Relaxed point defects in PbAsO2Cl (P212121)

Each is one defect in a periodic cell, named by the atoms that it adds and removes. Nearby atoms may have rearranged, and its site needn't be the most stable one. Unless it was free, the lattice is the bulk crystal's, which may come from another functional.

Cl in place of one Pb atom (As16Cl17O32Pb15, charge -3), relaxed in r2SCAN:
80
Lattice="7.0074 9.985 0 7.0074 -9.985 0 7.0074 0 -11.4489" pbc="T T T"
Pb 13.443 -4.926 -11.337
As 13.433 1.348 -11.207
Cl 14.555 7.734 -11.205
Cl 14.51 -2.307 -11.062
As 13.516 -8.759 -11.044
O 9.344 2.639 -10.549
O 16.47 2.652 -10.456
O 11.998 0.743 -10.424
O 18.993 0.76 -10.371
O 13.784 2.551 -9.864
O 13.769 -7.441 -9.781
O 15.089 -5.168 -9.579
O 15.095 4.834 -9.569
As 8.361 3.151 -9.094
As 15.366 3.167 -9.119
Pb 9.334 -3.279 -8.948
Pb 16.405 -3.322 -8.948
Cl 11.546 -5.102 -8.752
Cl 11.567 4.825 -8.708
Cl 9.447 -0.096 -8.569
Cl 16.36 -0.208 -8.411
Pb 11.584 -8.296 -8.237
Pb 11.657 1.671 -8.22
As 12.662 -1.919 -8.042
As 12.632 8.181 -7.915
O 12.874 -0.253 -7.536
O 5.861 -0.141 -7.458
O 7.257 -2.473 -7.383
O 14.251 -2.508 -7.312
O 9.095 -4.201 -6.798
O 9.112 5.741 -6.773
O 11.592 -2.464 -6.676
Cl 6.511 2.894 -6.493
O 11.746 7.614 -6.407
As 7.522 -3.813 -6.144
As 14.624 -3.784 -6.01
Cl 13.546 2.604 -6.02
Pb 14.518 -0.063 -5.808
Cl 10.051 2.321 -5.664
Pb 11.037 -5.029 -5.579
Pb 11.014 4.903 -5.567
Pb 7.544 0.483 -5.548
Cl 10.037 -7.732 -5.39
As 10.992 -1.315 -5.353
As 4.094 -1.072 -5.273
O 8.258 7.476 -4.867
O 8.012 -2.681 -4.803
O 12.534 -0.903 -4.649
O 5.594 -0.514 -4.583
O 10.679 -2.76 -4.267
O 9.293 -4.944 -4.016
O 9.585 5.34 -3.88
O 10.822 7.757 -3.886
As 9.091 -3.267 -3.444
As 9.229 6.918 -3.359
Cl 7.272 2.013 -3.274
Pb 8.101 -6.732 -3.164
Cl 5.933 -4.753 -2.932
Cl 5.692 5.234 -2.904
Cl 8.981 -0.531 -2.833
Cl 15.131 0.106 -2.793
Pb 5.95 -1.504 -2.487
Pb 12.921 -1.754 -2.43
As 4.888 2.113 -2.386
As 11.888 1.881 -2.217
O 4.761 0.419 -1.865
O 11.847 0.209 -1.692
O 3.067 2.514 -1.578
O 10.314 2.274 -1.421
O 8.343 -5.635 -1.043
O 8.372 4.157 -1.002
O 5.97 -7.518 -0.854
O 5.634 2.643 -0.779
As 9.887 -6.137 -0.383
Cl 4.061 -2.533 -0.448
As 9.918 3.785 -0.418
Cl 11.018 -2.622 -0.279
Pb 10 0.024 -0.151
Pb 3.037 0.146 -0.185
Pb 6.517 4.998 -0.042

Cl in place of one Pb atom (As16Cl17O32Pb15, charge +2, atomic moments summing to 0.8 μB), loosely relaxed in r2SCAN:
80
Lattice="7.0074 9.985 0 7.0074 -9.985 0 7.0074 0 -11.4489" pbc="T T T"
Pb 13.496 -5.096 -11.37
Pb 13.466 4.983 -11.376
Cl 14.431 -2.364 -11.261
As 13.448 -8.809 -11.091
Cl 14.488 7.62 -11.125
As 13.477 1.152 -10.999
O 9.461 2.496 -10.572
O 16.377 2.507 -10.574
O 18.906 0.801 -10.381
O 11.948 0.715 -10.297
O 13.806 -7.455 -9.888
O 15.236 -5.258 -9.668
O 13.784 2.417 -9.689
O 15.116 4.706 -9.654
Pb 16.537 -3.335 -9.333
As 8.417 3.049 -9.18
As 15.389 3.07 -9.119
Pb 9.31 -3.386 -9
Cl 11.556 -5.227 -8.783
Cl 11.712 4.982 -8.675
Cl 9.63 -0.328 -8.563
Cl 16.527 -0.244 -8.432
Pb 11.475 -8.23 -8.327
Pb 11.602 1.686 -8.211
As 12.398 -1.84 -8.018
As 12.693 8.088 -7.887
O 6.063 -0.078 -7.623
O 14.126 -2.669 -7.517
O 7.262 -2.584 -7.487
O 12.848 -0.239 -7.525
O 9.433 6.073 -6.86
O 9.02 -4.315 -6.823
O 11.541 -2.368 -6.537
As 14.87 -3.654 -6.355
Cl 7.121 0.543 -6.437
Cl 7.004 4.375 -6.263
O 11.976 7.668 -6.305
As 7.518 -3.803 -6.095
Cl 13.544 2.667 -5.997
Pb 14.401 0.083 -5.747
Pb 10.908 -4.932 -5.588
Pb 11.195 4.865 -5.462
Cl 10.205 -7.664 -5.372
Cl 9.951 2.384 -5.432
As 10.917 -1.134 -5.279
As 10.902 8.705 -5.233
O 8.113 -2.594 -4.896
O 14.774 -2.881 -4.826
O 12.475 -0.677 -4.617
O 5.086 -0.642 -4.198
O 10.498 7.232 -4.233
O 10.668 -2.463 -4.029
O 9.34 -4.772 -3.872
O 9.349 5.024 -3.877
As 9.03 -3.095 -3.417
As 9.014 6.647 -3.391
Pb 8.207 -6.722 -3.25
Pb 8.095 3.157 -3.183
Cl 5.977 -4.797 -2.976
Cl 5.871 5.034 -2.92
Cl 15.127 0.043 -2.814
Cl 8.088 0.028 -2.634
Pb 12.834 -1.727 -2.513
Pb 5.905 -1.614 -2.376
As 11.871 1.836 -2.32
As 4.985 1.837 -2.209
O 11.641 0.182 -1.796
O 4.816 0.206 -1.559
O 3.33 2.41 -1.634
O 10.25 2.409 -1.631
O 8.45 -5.863 -1.067
O 8.427 4.181 -1.086
O 5.884 -7.59 -0.904
O 5.915 2.444 -0.752
Cl 3.966 -2.719 -0.659
Cl 10.964 -2.716 -0.374
As 2.996 3.724 -0.394
As 9.949 3.737 -0.376
Pb 9.938 -0.014 -0.14
Pb 2.985 -0.04 -0.017

Cl in place of one Pb atom (As16Cl17O32Pb15, charge -2, atomic moments summing to 0.8 μB), loosely relaxed in r2SCAN:
80
Lattice="7.0074 9.985 0 7.0074 -9.985 0 7.0074 0 -11.4489" pbc="T T T"
Pb 13.461 -4.901 -11.357
Pb 13.549 5.022 -11.399
Cl 14.568 7.746 -11.191
As 13.529 -8.755 -11.078
Cl 14.5 -2.302 -11.071
As 13.462 1.304 -11.096
O 9.373 2.65 -10.649
O 12.02 0.682 -10.359
O 19.002 0.786 -10.391
O 16.484 2.647 -10.432
O 13.799 -7.427 -9.832
O 13.811 2.501 -9.765
O 15.136 -5.166 -9.631
O 15.097 4.82 -9.537
As 8.406 3.149 -9.165
As 15.408 3.161 -9.077
Pb 9.368 -3.297 -8.939
Pb 16.404 -3.303 -8.932
Cl 11.58 -5.102 -8.753
Cl 11.57 4.797 -8.716
Cl 9.423 -0.095 -8.54
Cl 16.372 -0.177 -8.409
Pb 11.594 -8.275 -8.277
Pb 11.677 1.676 -8.152
As 12.668 -1.908 -8.027
As 12.632 8.144 -7.977
O 5.883 -0.166 -7.535
O 12.89 -0.249 -7.5
O 7.249 -2.471 -7.389
O 14.254 -2.518 -7.315
O 9.101 -4.192 -6.8
O 9.094 5.715 -6.771
O 11.614 -2.457 -6.646
Cl 6.566 2.831 -6.541
O 11.694 7.605 -6.497
As 7.535 -3.798 -6.133
As 14.61 -3.795 -6.013
Cl 13.609 2.622 -6.028
Pb 14.541 -0.075 -5.787
Pb 7.508 0.323 -5.775
Pb 11.05 -5.017 -5.553
Cl 10.035 2.29 -5.625
Pb 10.988 4.88 -5.558
As 11.02 -1.288 -5.345
As 4.076 -1.102 -5.321
Cl 10.179 -7.721 -5.137
O 8.046 -2.6 -4.851
O 8.24 7.462 -4.861
O 5.608 -0.577 -4.667
O 12.558 -0.876 -4.633
O 10.703 -2.71 -4.226
O 9.235 -4.866 -4.058
O 9.556 5.321 -3.873
O 10.829 7.726 -3.934
As 9.083 -3.198 -3.467
As 9.236 6.912 -3.369
Cl 7.034 1.995 -3.254
Pb 8.076 -6.684 -3.218
Cl 5.957 -4.68 -2.939
Cl 8.886 -0.422 -2.844
Cl 5.408 5.047 -2.806
Cl 15.099 0.109 -2.742
Pb 5.964 -1.489 -2.541
Pb 12.901 -1.737 -2.433
As 11.865 1.868 -2.233
As 4.9 2.154 -2.242
O 4.688 0.454 -1.901
O 11.828 0.187 -1.715
O 3.169 2.633 -1.685
O 10.302 2.258 -1.411
O 8.376 -5.611 -1.091
O 8.336 4.106 -0.975
O 5.973 -7.531 -0.895
O 5.621 2.615 -0.655
Cl 4.068 -2.503 -0.455
As 9.913 -6.051 -0.405
As 9.902 3.773 -0.414
Cl 11.026 -2.611 -0.283
Pb 9.993 0.011 -0.143
Pb 3.032 0.084 -0.124

Cl in place of one As atom (As15Cl17O32Pb16, charge +2), loosely relaxed in r2SCAN:
80
Lattice="7.0074 9.985 0 7.0074 -9.985 0 7.0074 0 -11.4489" pbc="T T T"
Pb 13.486 4.99 -11.377
Pb 13.482 -5.11 -11.329
Cl 14.486 7.609 -11.186
As 13.441 -8.83 -11.062
Cl 14.334 -2.37 -11.029
As 13.464 1.163 -11.04
O 9.389 2.476 -10.589
O 16.305 2.506 -10.585
O 11.909 0.731 -10.38
O 18.903 0.758 -10.376
O 13.777 -7.511 -9.808
O 15.186 -5.287 -9.67
O 13.735 2.427 -9.729
O 15.082 4.707 -9.602
Pb 16.419 -3.29 -9.277
As 8.384 3.042 -9.141
As 15.356 3.048 -9.11
Pb 9.3 -3.394 -8.977
Cl 11.594 -5.127 -8.715
Cl 11.536 4.824 -8.578
Cl 16.427 -0.261 -8.458
Cl 9.515 -0.232 -8.489
Pb 11.606 -8.326 -8.185
Pb 11.611 1.763 -8.241
As 12.39 -1.762 -8.048
As 12.585 8.07 -7.987
O 14.195 -2.676 -7.569
O 5.862 -0.239 -7.558
O 12.88 -0.189 -7.555
O 7.228 -2.512 -7.399
O 9.073 -4.247 -6.807
O 8.727 5.736 -6.688
O 11.608 -2.337 -6.55
O 11.661 7.565 -6.484
Cl 14.507 -3.552 -6.282
As 7.554 -3.768 -6.1
Cl 6.553 2.734 -6.14
Cl 13.517 2.785 -6.064
Pb 7.529 0.105 -5.891
Pb 14.483 0.165 -5.798
Pb 11.023 -5.018 -5.634
Cl 10.053 -7.648 -5.408
Cl 10.112 2.453 -5.361
Pb 11.335 4.932 -5.392
As 4.07 -1.163 -5.286
As 11.022 -1.11 -5.271
O 14.817 -2.571 -5.226
O 8.157 -2.534 -4.884
O 5.609 -0.643 -4.656
O 12.564 -0.649 -4.618
O 10.754 -2.445 -4.046
O 10.872 7.523 -3.982
O 9.405 -4.743 -3.909
O 9.699 5.249 -3.588
As 9.137 -3.079 -3.428
Pb 8.201 -6.676 -3.241
Pb 8.189 3.381 -3.246
Cl 6.019 -4.858 -3.022
Cl 5.961 5.202 -3.013
As 9.476 6.859 -3.036
Cl 15.15 0.105 -2.819
Cl 8.163 0.274 -2.812
Pb 12.897 -1.673 -2.477
Pb 6.055 -1.58 -2.549
As 4.95 1.883 -2.278
As 11.881 1.873 -2.284
O 4.726 0.21 -1.8
O 11.647 0.21 -1.784
O 3.305 2.408 -1.589
O 10.268 2.464 -1.602
O 8.458 -5.797 -1.059
Cl 3.762 -2.954 -0.987
O 8.44 4.254 -1.045
O 5.896 -7.588 -0.855
O 5.917 2.421 -0.824
As 2.969 3.74 -0.351
Cl 10.907 -2.729 -0.256
As 9.945 3.751 -0.325
Pb 9.962 0.031 -0.092
Pb 2.972 0.109 -0.128

Cl in place of one As atom (As15Cl17O32Pb16, charge +4), loosely relaxed in r2SCAN:
80
Lattice="7.0074 9.985 0 7.0074 -9.985 0 7.0074 0 -11.4489" pbc="T T T"
Pb 13.579 5.043 -11.366
Cl 14.549 7.705 -11.121
Cl 14.462 -2.412 -10.896
As 13.39 1.255 -10.949
O 16.274 2.505 -10.733
O 9.14 2.581 -10.581
O 18.781 0.852 -10.423
O 11.857 0.908 -10.129
O 15.209 4.717 -9.655
O 13.844 2.414 -9.638
O 14.014 -7.656 -9.535
O 15.042 -5.497 -9.548
Cl 8.275 3.044 -9.34
As 15.501 3.058 -9.155
Pb 9.443 -3.403 -8.961
Pb 16.404 -3.095 -8.994
Cl 11.629 -5.235 -8.765
Cl 11.322 4.126 -8.725
Cl 16.424 -0.308 -8.552
Cl 9.594 0.044 -8.383
Pb 11.692 -8.357 -8.13
Pb 11.733 1.611 -8.058
As 12.577 -1.894 -7.972
As 12.71 8.025 -8.02
O 5.923 -0.288 -7.576
O 12.849 -0.196 -7.457
O 7.323 -2.526 -7.379
O 14.239 -2.434 -7.401
O 9.158 -4.274 -6.798
O 9.142 5.9 -6.844
O 11.717 -2.43 -6.465
O 11.728 7.513 -6.55
Cl 13.521 2.611 -6.439
As 7.637 -3.81 -6.089
As 14.592 -3.763 -6.144
Cl 6.571 2.645 -6.094
Cl 10.174 2.233 -5.945
Pb 7.542 0.004 -5.809
Pb 14.578 -0.072 -5.681
Pb 11.052 5.089 -5.699
Pb 11.065 -5.054 -5.632
Cl 9.972 -7.647 -5.449
As 11.077 8.785 -5.373
As 11.066 -1.189 -5.263
O 8.209 -2.561 -4.877
O 15.111 -2.525 -4.871
O 5.565 -0.698 -4.637
O 12.577 -0.677 -4.542
O 10.744 7.506 -4.096
O 10.781 -2.466 -3.975
O 9.374 5.24 -4.021
O 9.428 -4.757 -3.892
As 9.142 6.89 -3.451
As 9.144 -3.094 -3.393
Pb 8.188 -6.622 -3.267
Pb 8.114 3.39 -3.344
Cl 5.938 5.131 -2.951
Cl 5.843 -4.829 -2.932
Cl 15.202 0.12 -2.705
Cl 8.112 0.236 -2.745
Pb 12.931 -1.818 -2.486
Pb 5.888 -1.56 -2.487
As 11.915 2.014 -2.354
As 4.893 1.964 -2.169
O 10.291 2.492 -1.738
O 4.638 0.312 -1.644
O 3.234 2.642 -1.616
O 11.962 0.349 -1.544
O 8.424 4.251 -1.173
O 8.414 -5.569 -1.111
O 5.89 -7.453 -0.919
O 5.782 2.531 -0.666
As 9.916 -6.013 -0.436
Cl 4 -2.671 -0.356
As 9.924 3.763 -0.434
Cl 11 -2.58 -0.315
Pb 6.241 -4.917 -0.087
Pb 2.889 -0.143 -0.091
Pb 9.781 0.016 -0.055
As 13.1 0.873 -0.056

Cl in place of one As atom (As15Cl17O32Pb16, charge -2), loosely relaxed in r2SCAN:
80
Lattice="7.0074 9.985 0 7.0074 -9.985 0 7.0074 0 -11.4489" pbc="T T T"
Pb 13.492 4.964 -11.348
As 13.391 -8.85 -11.107
As 13.553 1.117 -11.131
Cl 14.47 7.584 -11.061
Pb 13.615 -5.434 -10.988
Cl 14.552 -2.454 -10.989
O 9.98 2.29 -10.628
O 16.434 2.527 -10.646
O 18.881 0.477 -10.477
O 12.093 0.523 -10.419
O 13.464 -7.56 -9.93
O 13.808 2.48 -9.905
O 15.196 4.715 -9.662
O 15.405 -5.195 -9.393
As 15.415 3.039 -9.202
Pb 9.406 -3.357 -8.987
Pb 16.569 -3.171 -9.045
Cl 11.845 4.984 -8.683
Cl 11.642 -5.162 -8.555
Pb 11.349 1.837 -8.579
Cl 9.416 -0.224 -8.52
Cl 16.364 -0.14 -8.532
Pb 11.761 -8.294 -8.388
Cl 8.572 3.679 -8.147
As 12.562 -1.8 -8.011
As 12.694 8.088 -8.042
O 5.943 -0.232 -7.572
O 12.715 -0.133 -7.55
O 7.306 -2.55 -7.461
O 14.191 -2.295 -7.289
O 9.086 -4.299 -6.793
O 9.275 6.266 -6.74
O 11.558 -2.378 -6.57
O 11.815 7.553 -6.522
As 7.551 -3.818 -6.136
As 14.649 -3.635 -6.142
Cl 13.416 2.732 -6.082
Pb 14.39 0.173 -5.945
Pb 7.5 0.044 -5.773
Cl 6.352 2.579 -5.833
Pb 10.998 -5.031 -5.567
Pb 11.061 5.049 -5.634
Cl 9.909 2.391 -5.467
Cl 9.931 -7.586 -5.402
As 10.981 -1.139 -5.36
As 11.088 8.79 -5.372
O 8.131 -2.568 -4.916
O 15.016 -2.492 -4.74
O 12.52 -0.67 -4.687
O 5.565 -0.72 -4.604
O 10.703 -2.429 -4.062
O 10.721 7.508 -4.098
O 9.331 5.267 -3.961
O 9.374 -4.718 -3.817
As 9.084 -3.043 -3.421
As 9.106 6.917 -3.404
Pb 8.117 3.344 -3.281
Pb 8.166 -6.683 -3.128
Cl 5.881 -4.854 -2.956
Cl 5.908 5.175 -2.971
Cl 8.055 0.185 -2.794
Cl 15.066 0.219 -2.785
Pb 12.866 -1.646 -2.572
Pb 5.806 -1.759 -2.405
As 4.938 1.82 -2.393
As 11.809 1.844 -2.421
O 11.501 0.178 -1.964
O 4.581 0.18 -1.872
O 3.375 2.569 -1.856
O 10.207 2.5 -1.758
O 8.443 4.261 -1.085
O 12.767 2.325 -0.97
O 5.898 2.332 -0.905
O 8.43 -6.141 -0.827
Cl 10.977 -2.724 -0.46
Cl 3.981 -2.765 -0.358
As 9.983 3.769 -0.443
As 3.098 3.61 -0.287
Pb 9.943 -0.112 -0.168
Pb 2.974 0.059 -0.092

Cl in place of one As atom (As15Cl17O32Pb16, charge -4), loosely relaxed in r2SCAN:
80
Lattice="7.0074 9.985 0 7.0074 -9.985 0 7.0074 0 -11.4489" pbc="T T T"
Pb 13.468 4.926 -11.437
As 13.56 1.212 -11.205
As 9.809 4.02 -11.248
Cl 14.379 7.623 -11.065
As 13.431 -8.791 -10.972
Pb 13.617 -5.388 -11.028
Cl 14.421 -2.198 -11.013
O 16.512 2.636 -10.602
O 12.07 0.684 -10.51
O 18.919 0.492 -10.371
O 9.945 2.474 -10.423
O 15.766 -5.047 -10.083
O 13.838 2.632 -10.023
O 13.489 -7.503 -9.788
O 15.2 4.823 -9.733
Pb 16.546 -3.141 -9.207
As 15.403 3.158 -9.228
Pb 9.355 -3.232 -9.064
Cl 11.93 5.079 -8.783
Cl 11.585 -5.131 -8.561
Pb 11.302 1.922 -8.563
Cl 9.415 -0.202 -8.519
Cl 16.267 0.02 -8.536
Pb 11.749 -8.252 -8.303
As 12.487 -1.815 -8.053
As 12.661 8.11 -8.042
O 12.678 -0.166 -7.567
O 5.905 -0.223 -7.511
O 7.279 -2.519 -7.44
O 14.128 -2.331 -7.401
Cl 9.056 3.288 -7.396
O 9.201 6.246 -6.904
O 9.059 -4.3 -6.83
O 11.535 -2.419 -6.579
O 11.753 7.511 -6.582
As 14.597 -3.681 -6.269
As 7.528 -3.836 -6.159
Cl 13.413 2.718 -6.134
Pb 14.371 0.133 -6.002
Pb 10.766 4.719 -5.914
Cl 6.305 2.531 -5.755
Pb 7.485 0.013 -5.742
Cl 9.907 -7.594 -5.564
Pb 10.983 -5.017 -5.625
As 10.96 -1.169 -5.37
As 11.078 8.698 -5.359
O 8.13 -2.619 -4.915
O 14.996 -2.558 -4.86
O 12.506 -0.714 -4.704
Cl 10.199 1.971 -4.714
O 5.58 -0.866 -4.604
O 9.227 5.139 -4.118
O 10.676 7.397 -4.129
O 10.683 -2.437 -4.048
O 9.417 -4.761 -3.828
As 9.049 6.784 -3.522
As 9.074 -3.101 -3.418
Pb 8.113 3.215 -3.232
Pb 8.398 -6.817 -3.018
Cl 5.927 5.204 -3.035
Cl 5.99 -4.921 -2.783
Cl 15.066 0.112 -2.846
Cl 8.066 0.039 -2.729
Pb 12.843 -1.645 -2.575
As 4.942 1.771 -2.504
Pb 5.794 -1.848 -2.32
As 11.908 1.903 -2.337
O 3.382 2.318 -1.951
O 4.731 0.13 -1.875
O 11.583 0.226 -1.912
O 10.271 2.513 -1.678
O 8.488 4.282 -1.11
O 5.966 2.383 -1.032
O 8.349 -6.316 -0.79
O 12.748 2.36 -0.787
Cl 10.91 -2.643 -0.495
Cl 3.853 -2.671 -0.351
As 10.036 3.846 -0.441
Pb 2.976 0.453 -0.234
Pb 9.983 0.03 -0.139

Cl in place of one As atom (As15Cl17O32Pb16, charge +1, atomic moments summing to 0.8 μB), loosely relaxed in r2SCAN:
80
Lattice="7.0074 9.985 0 7.0074 -9.985 0 7.0074 0 -11.4489" pbc="T T T"
Pb 13.458 -5.066 -11.402
Pb 13.457 5.027 -11.329
Cl 14.494 7.629 -11.194
As 13.439 -8.828 -11.078
Cl 14.418 -2.346 -11.14
As 13.442 1.217 -11.051
O 9.342 2.536 -10.631
O 16.325 2.559 -10.582
O 18.91 0.728 -10.393
O 11.884 0.783 -10.398
O 13.762 -7.551 -9.794
O 13.731 2.493 -9.762
O 15.076 -5.264 -9.658
O 15.091 4.766 -9.607
As 8.359 3.069 -9.16
As 15.353 3.099 -9.124
Pb 9.349 -3.327 -8.998
Pb 16.045 -3.217 -8.981
Cl 11.542 -5.174 -8.756
Cl 9.328 -0.128 -8.556
Cl 16.399 -0.164 -8.504
Cl 11.472 4.82 -8.504
Pb 11.628 -8.321 -8.213
Pb 11.543 1.704 -8.229
As 12.548 -1.874 -8.114
As 12.558 8.047 -7.974
O 14.092 -2.545 -7.752
O 12.774 -0.207 -7.569
O 5.823 -0.262 -7.527
O 7.214 -2.533 -7.42
O 9.083 -4.251 -6.844
O 11.611 -2.454 -6.633
O 9.045 5.7 -6.561
O 11.676 7.533 -6.441
Cl 6.583 2.734 -6.161
As 7.557 -3.799 -6.141
Cl 13.531 2.612 -6.033
Pb 14.461 -0.06 -5.927
Pb 7.527 0.079 -5.895
Pb 11.043 -5.003 -5.692
Cl 7.847 6.049 -5.679
Pb 11.361 4.891 -5.477
Cl 10.068 -7.664 -5.423
As 11.054 -1.211 -5.396
As 4.084 -1.155 -5.277
Cl 10.089 2.429 -5.348
O 8.134 -2.563 -4.921
O 8.147 7.303 -4.822
O 12.604 -0.814 -4.703
O 5.615 -0.63 -4.647
O 10.731 -2.497 -4.121
O 9.391 -4.777 -3.969
O 10.872 7.589 -3.912
O 9.721 5.258 -3.587
As 9.126 -3.116 -3.477
Pb 8.217 -6.715 -3.285
Pb 8.203 3.383 -3.207
Cl 6.053 -4.817 -3.024
Cl 5.947 5.222 -2.983
As 9.467 6.864 -3.045
Cl 15.154 0.082 -2.855
Cl 8.158 0.295 -2.821
Pb 12.852 -1.669 -2.472
Pb 6.007 -1.572 -2.511
As 4.932 1.938 -2.298
As 11.872 1.93 -2.295
O 4.704 0.266 -1.823
O 11.621 0.26 -1.84
O 3.288 2.482 -1.633
O 10.256 2.536 -1.63
O 8.435 -5.744 -1.1
O 8.412 4.284 -1.029
O 5.87 -7.56 -0.845
O 5.895 2.47 -0.838
Cl 3.903 -2.79 -0.729
As 2.941 3.799 -0.374
Cl 10.936 -2.643 -0.291
As 9.935 3.804 -0.327
Pb 2.967 0.084 -0.158
Pb 9.969 -0.01 -0.118

Cl in place of one As atom (As15Cl17O32Pb16, charge +3, atomic moments summing to 0.9 μB), loosely relaxed in r2SCAN:
80
Lattice="7.0074 9.985 0 7.0074 -9.985 0 7.0074 0 -11.4489" pbc="T T T"
Pb 13.536 5.036 -11.356
Cl 14.55 7.67 -11.13
Cl 14.526 -2.425 -10.98
As 13.396 1.223 -11.003
O 16.275 2.496 -10.701
O 9.27 2.619 -10.49
O 18.8 0.844 -10.43
O 11.87 0.804 -10.26
O 13.781 2.423 -9.686
O 15.176 4.714 -9.652
O 14.09 -7.64 -9.538
O 15.092 -5.469 -9.53
Cl 8.331 3.069 -9.303
As 15.436 3.051 -9.162
Pb 9.429 -3.39 -8.964
Pb 16.474 -3.186 -8.919
Cl 11.609 -5.262 -8.758
Cl 11.463 4.592 -8.708
Cl 16.43 -0.275 -8.558
Cl 9.53 -0.097 -8.413
Pb 11.664 -8.377 -8.139
Pb 11.701 1.641 -8.09
As 12.625 -1.893 -7.982
As 12.687 8.023 -8.038
O 5.915 -0.29 -7.591
O 12.913 -0.222 -7.481
O 7.292 -2.545 -7.394
O 14.266 -2.505 -7.41
O 9.138 -4.274 -6.801
O 9.13 5.827 -6.812
O 11.688 7.514 -6.583
O 11.732 -2.43 -6.478
As 7.613 -3.814 -6.097
As 14.587 -3.78 -6.118
Cl 6.515 2.635 -6.086
Cl 13.51 2.641 -6.126
Pb 7.551 0.012 -5.853
Pb 14.549 -0.02 -5.72
Pb 11.048 5.012 -5.681
Pb 11.073 -5.027 -5.636
Cl 10.001 2.358 -5.617
Cl 10 -7.657 -5.392
As 11.075 8.78 -5.384
As 11.072 -1.183 -5.298
O 8.188 -2.555 -4.892
O 15.124 -2.536 -4.866
O 5.578 -0.717 -4.67
O 12.569 -0.665 -4.559
O 10.748 7.526 -4.084
O 10.767 -2.452 -4.001
O 9.388 5.246 -3.973
O 9.412 -4.75 -3.909
As 9.138 -3.084 -3.416
Pb 8.122 3.382 -3.352
As 9.145 6.901 -3.44
Pb 8.17 -6.638 -3.31
Cl 5.901 5.141 -2.96
Cl 5.848 -4.846 -2.919
Cl 8.103 0.231 -2.758
Cl 15.152 0.181 -2.726
Pb 12.942 -1.804 -2.514
Pb 5.878 -1.582 -2.525
As 11.889 2.001 -2.356
As 4.883 1.952 -2.227
O 4.626 0.29 -1.738
O 10.278 2.489 -1.715
O 3.235 2.62 -1.624
O 11.952 0.338 -1.548
O 8.415 -5.613 -1.093
O 8.412 4.242 -1.145
O 5.873 -7.473 -0.914
O 5.807 2.489 -0.739
As 9.945 -6.014 -0.471
As 9.91 3.766 -0.41
Cl 4.028 -2.667 -0.333
Cl 11.006 -2.56 -0.339
Pb 6.268 -4.891 -0.075
Pb 2.955 -0.117 -0.069
Pb 9.783 -0.012 -0.051
As 13.108 0.85 -0.077

Cl in place of one As atom (As15Cl17O32Pb16, charge -1, atomic moments summing to 0.8 μB), loosely relaxed in r2SCAN:
80
Lattice="7.0074 9.985 0 7.0074 -9.985 0 7.0074 0 -11.4489" pbc="T T T"
Pb 13.513 4.988 -11.335
As 13.382 -8.869 -11.134
As 13.541 1.124 -11.106
Cl 14.47 7.594 -11.076
Pb 13.54 -5.421 -10.977
Cl 14.501 -2.501 -10.982
O 9.946 2.283 -10.683
O 16.423 2.517 -10.646
O 18.867 0.479 -10.49
O 12.08 0.537 -10.377
O 13.471 -7.58 -9.95
O 13.81 2.447 -9.851
O 15.193 4.709 -9.657
O 15.394 -5.23 -9.452
As 15.429 3.034 -9.191
Pb 9.381 -3.348 -8.966
Pb 16.531 -3.182 -9.044
Cl 11.821 4.956 -8.689
Cl 11.652 -5.153 -8.568
Cl 9.449 -0.221 -8.523
Cl 16.371 -0.137 -8.52
Pb 11.78 -8.305 -8.398
Pb 11.474 1.769 -8.423
Cl 8.55 3.643 -8.21
As 12.569 -1.809 -8.007
As 12.681 8.088 -8.044
O 5.953 -0.236 -7.579
O 7.293 -2.553 -7.452
O 12.749 -0.137 -7.522
O 14.195 -2.328 -7.309
O 9.093 -4.297 -6.784
O 9.257 6.209 -6.748
O 11.566 -2.379 -6.565
O 11.794 7.561 -6.524
As 7.557 -3.81 -6.127
As 14.641 -3.653 -6.13
Cl 13.467 2.719 -6.023
Pb 14.452 0.108 -5.899
Pb 7.507 0.058 -5.787
Cl 6.355 2.586 -5.849
Pb 11.05 5.06 -5.651
Pb 11.026 -5.004 -5.561
Cl 9.926 2.405 -5.501
Cl 9.949 -7.576 -5.355
As 11.082 8.808 -5.376
As 11.004 -1.145 -5.342
O 8.128 -2.55 -4.914
O 15.032 -2.484 -4.753
O 12.549 -0.7 -4.666
O 5.566 -0.707 -4.613
O 10.708 -2.442 -4.054
O 10.724 7.534 -4.089
O 9.348 5.279 -3.96
O 9.353 -4.715 -3.854
As 9.081 -3.04 -3.423
As 9.112 6.929 -3.405
Pb 8.108 -6.64 -3.267
Pb 8.134 3.362 -3.302
Cl 5.914 5.179 -2.969
Cl 5.87 -4.828 -2.943
Cl 8.015 0.19 -2.778
Cl 15.083 0.235 -2.78
Pb 12.877 -1.645 -2.545
Pb 5.815 -1.73 -2.446
As 4.984 1.849 -2.378
As 11.8 1.833 -2.426
O 11.498 0.166 -1.956
O 4.572 0.226 -1.855
O 3.395 2.682 -1.911
O 10.202 2.486 -1.752
O 8.436 4.253 -1.084
O 12.774 2.325 -0.985
O 8.426 -5.978 -0.909
O 5.853 2.362 -0.847
Cl 10.951 -2.801 -0.463
As 2.992 3.546 -0.366
As 9.977 3.756 -0.442
Cl 3.969 -2.692 -0.313
Pb 9.948 -0.131 -0.161
Pb 3.029 -0.045 -0.055
